Relaxed structures from a DFT study of these cases:
- F in place of one Si atom in the top plane of the Si-terminated Mo3Si(110) surface
- F in place of one Si atom 3.2 Å below the Si-terminated Mo3Si(110) surface

They can include metastable forms, forms that only their symmetry keeps from distorting, and reference structures, such as a clean host or a free molecule. Many lattices were held, and may come from another functional. Learned potentials proposed many of the starting structures, and made any amorphous part.

A slab (1 F, 36 Mo and 15 Si atoms), relaxed in rev-vdW-DF2 with the first 16 atoms held:
52
Lattice="8.4742 0 0 -2.8247 7.9895 0 0 0 23.9" pbc="T T F"
Si 0 0 5.5
Si 4.237 0 5.5
Si -1.412 3.995 5.5
Si 2.825 3.995 5.5
Mo 6.356 1.498 6.365
Mo 0.706 2.497 6.365
Mo 0.706 5.493 6.365
Mo 3.531 6.491 6.365
Mo 2.119 0 7.23
Mo 3.531 1.997 7.23
Mo 4.943 3.995 7.23
Mo -2.119 5.992 7.23
Mo 7.768 0.499 8.095
Mo -0.706 3.495 8.095
Mo 2.119 4.494 8.095
Mo 2.119 7.49 8.095
Si 1.411 2 8.93
Si 5.652 1.996 8.929
Si 0.003 5.989 8.927
Si 4.235 5.992 8.934
Mo 3.507 0.512 9.831
Mo 3.557 3.479 9.838
Mo 6.339 4.507 9.839
Mo -2.108 7.477 9.829
Mo 6.357 0.01 10.681
Mo 7.767 1.997 10.678
Mo 0.709 3.995 10.658
Mo 2.121 5.99 10.66
Mo 2.097 1.506 11.54
Mo 4.973 2.479 11.547
Mo 4.935 5.499 11.548
Mo -0.707 6.486 11.538
Si 8.46 0.015 12.446
Si -1.404 3.997 12.423
Si 2.828 3.994 12.398
Si 1.397 7.974 12.386
Mo 0.623 2.558 13.283
Mo 0.774 5.427 13.253
Mo 3.45 6.553 13.267
Mo 6.378 1.468 13.388
Mo 3.546 2 14.003
Mo 4.914 3.999 14.057
Mo 6.337 5.972 14.125
Mo -0.714 7.983 14.09
Mo 2.023 7.516 14.975
Mo 7.854 0.526 15.091
Mo -0.815 3.43 15.087
Mo 2.191 4.428 15.059
Si 1.548 2.019 15.624
Si 0.039 5.895 15.63
Si 4.176 6.044 15.647
F 7.139 2.009 16.562

A slab (1 F, 36 Mo and 15 Si atoms), relaxed in rev-vdW-DF2 with the first 16 atoms held:
52
Lattice="8.4742 0 0 -2.8247 7.9895 0 0 0 23.9" pbc="T T F"
Si 0 0 5.5
Si 4.237 0 5.5
Si -1.412 3.995 5.5
Si 2.825 3.995 5.5
Mo 6.356 1.498 6.365
Mo 0.706 2.497 6.365
Mo 0.706 5.493 6.365
Mo 3.531 6.491 6.365
Mo 2.119 0 7.23
Mo 3.531 1.997 7.23
Mo 4.943 3.995 7.23
Mo -2.119 5.992 7.23
Mo 7.768 0.499 8.095
Mo -0.706 3.495 8.095
Mo 2.119 4.494 8.095
Mo 2.119 7.49 8.095
Si 1.41 2.003 8.932
Si 5.648 1.998 8.937
Si 0.005 5.99 8.925
Si 4.232 5.995 8.934
Mo 3.51 0.515 9.828
Mo 3.557 3.48 9.843
Mo 6.341 4.51 9.829
Mo -2.101 7.481 9.819
Mo 6.348 0.009 10.681
Mo 7.757 2.005 10.678
Mo 0.704 3.995 10.662
Mo 2.118 5.986 10.658
Mo 2.102 1.51 11.544
Mo 4.934 5.498 11.535
Mo -0.707 6.488 11.536
Mo 4.975 2.49 11.575
Si 8.443 0.015 12.398
Si 2.855 3.996 12.421
Si 7.042 4.004 12.428
Si 1.403 7.984 12.391
Mo 0.623 2.561 13.258
Mo 0.782 5.421 13.254
Mo 3.445 6.51 13.265
Mo 6.39 1.448 13.407
Mo 3.509 2.018 14.041
Mo 2.123 0.024 14.076
Mo 6.327 6.01 14.07
Mo 4.96 3.96 14.2
Mo 7.941 0.383 14.986
Mo -0.767 3.577 15.041
Mo 2.036 7.562 14.967
Mo 2.161 4.444 15.088
Si 1.36 2.054 15.648
Si 0.05 5.983 15.605
Si 4.131 6.079 15.672
F 5.911 3.374 16.078

A slab (1 F, 36 Mo and 15 Si atoms), relaxed in rev-vdW-DF2 with the first 16 atoms held:
52
Lattice="8.4742 0 0 -2.8247 7.9895 0 0 0 23.9" pbc="T T F"
Si 0 0 5.5
Si 4.237 0 5.5
Si -1.412 3.995 5.5
Si 2.825 3.995 5.5
Mo 6.356 1.498 6.365
Mo 0.706 2.497 6.365
Mo 0.706 5.493 6.365
Mo 3.531 6.491 6.365
Mo 2.119 0 7.23
Mo 3.531 1.997 7.23
Mo 4.943 3.995 7.23
Mo -2.119 5.992 7.23
Mo 7.768 0.499 8.095
Mo -0.706 3.495 8.095
Mo 2.119 4.494 8.095
Mo 2.119 7.49 8.095
Si 1.41 2.001 8.928
Si 5.657 1.997 8.938
Si -0.014 6.003 8.947
Si 4.234 5.991 8.925
Mo 3.499 0.52 9.833
Mo 3.553 3.476 9.827
Mo 6.332 4.508 9.829
Mo -2.113 7.489 9.86
Mo 6.339 0.005 10.627
Mo -0.699 1.99 10.663
Mo 0.707 3.989 10.657
Mo 2.119 5.989 10.656
Mo 4.951 5.489 11.53
Mo 2.103 1.49 11.56
Mo 4.961 2.486 11.563
Mo -0.705 6.503 11.557
Si 4.252 0.003 12.396
Si -1.401 3.989 12.399
Si 2.852 3.996 12.4
F 5.218 7.905 13.105
Mo 6.487 1.439 13.222
Mo 0.673 2.597 13.268
Mo 0.806 5.441 13.254
Mo 3.456 6.516 13.26
Mo 2.165 0 14.118
Mo 3.558 2.001 14.11
Mo 4.978 4.016 14.112
Mo -2.03 5.959 14.151
Mo 2.073 7.532 15.043
Mo -0.743 3.578 15.059
Mo 2.242 4.476 15.059
Mo 7.914 0.495 15.18
Si 5.787 1.943 15.579
Si 0.108 5.974 15.635
Si 1.393 2.058 15.657
Si 4.236 6.076 15.677

A slab (1 F, 36 Mo and 15 Si atoms), relaxed in rev-vdW-DF2 with the first 16 atoms held:
52
Lattice="8.4742 0 0 -2.8247 7.9895 0 0 0 23.9" pbc="T T F"
Si 0 0 5.5
Si 4.237 0 5.5
Si -1.412 3.995 5.5
Si 2.825 3.995 5.5
Mo 6.356 1.498 6.365
Mo 0.706 2.497 6.365
Mo 0.706 5.493 6.365
Mo 3.531 6.491 6.365
Mo 2.119 0 7.23
Mo 3.531 1.997 7.23
Mo 4.943 3.995 7.23
Mo -2.119 5.992 7.23
Mo 7.768 0.499 8.095
Mo -0.706 3.495 8.095
Mo 2.119 4.494 8.095
Mo 2.119 7.49 8.095
Si 1.413 2.006 8.933
Si 5.649 1.989 8.943
Si 0.003 5.992 8.949
Si 4.233 5.989 8.93
Mo 3.507 0.521 9.845
Mo 3.554 3.472 9.847
Mo 6.326 4.502 9.835
Mo -2.072 7.476 9.794
Mo 6.325 0.03 10.625
Mo 7.75 2.033 10.643
Mo 0.715 3.993 10.67
Mo 2.116 5.998 10.664
Mo 4.946 5.476 11.544
Mo -0.716 6.499 11.55
Mo 2.078 1.494 11.562
Mo 4.949 2.484 11.588
F 4.959 7.666 12.284
Si 2.84 4.001 12.423
Si 7.058 3.997 12.418
Si 1.391 7.987 12.429
Mo 6.49 1.408 13.29
Mo 0.623 2.531 13.267
Mo 0.768 5.425 13.265
Mo 3.402 6.529 13.335
Mo 3.505 1.965 14.119
Mo 4.947 3.974 14.125
Mo -0.772 7.983 14.096
Mo 6.348 5.975 14.162
Mo -0.789 3.533 15.063
Mo 2.169 4.439 15.079
Mo 2.018 7.51 15.103
Mo 7.818 0.459 15.231
Si 5.717 1.924 15.634
Si 0.032 5.955 15.628
Si 1.329 2.03 15.669
Si 4.165 6.02 15.698
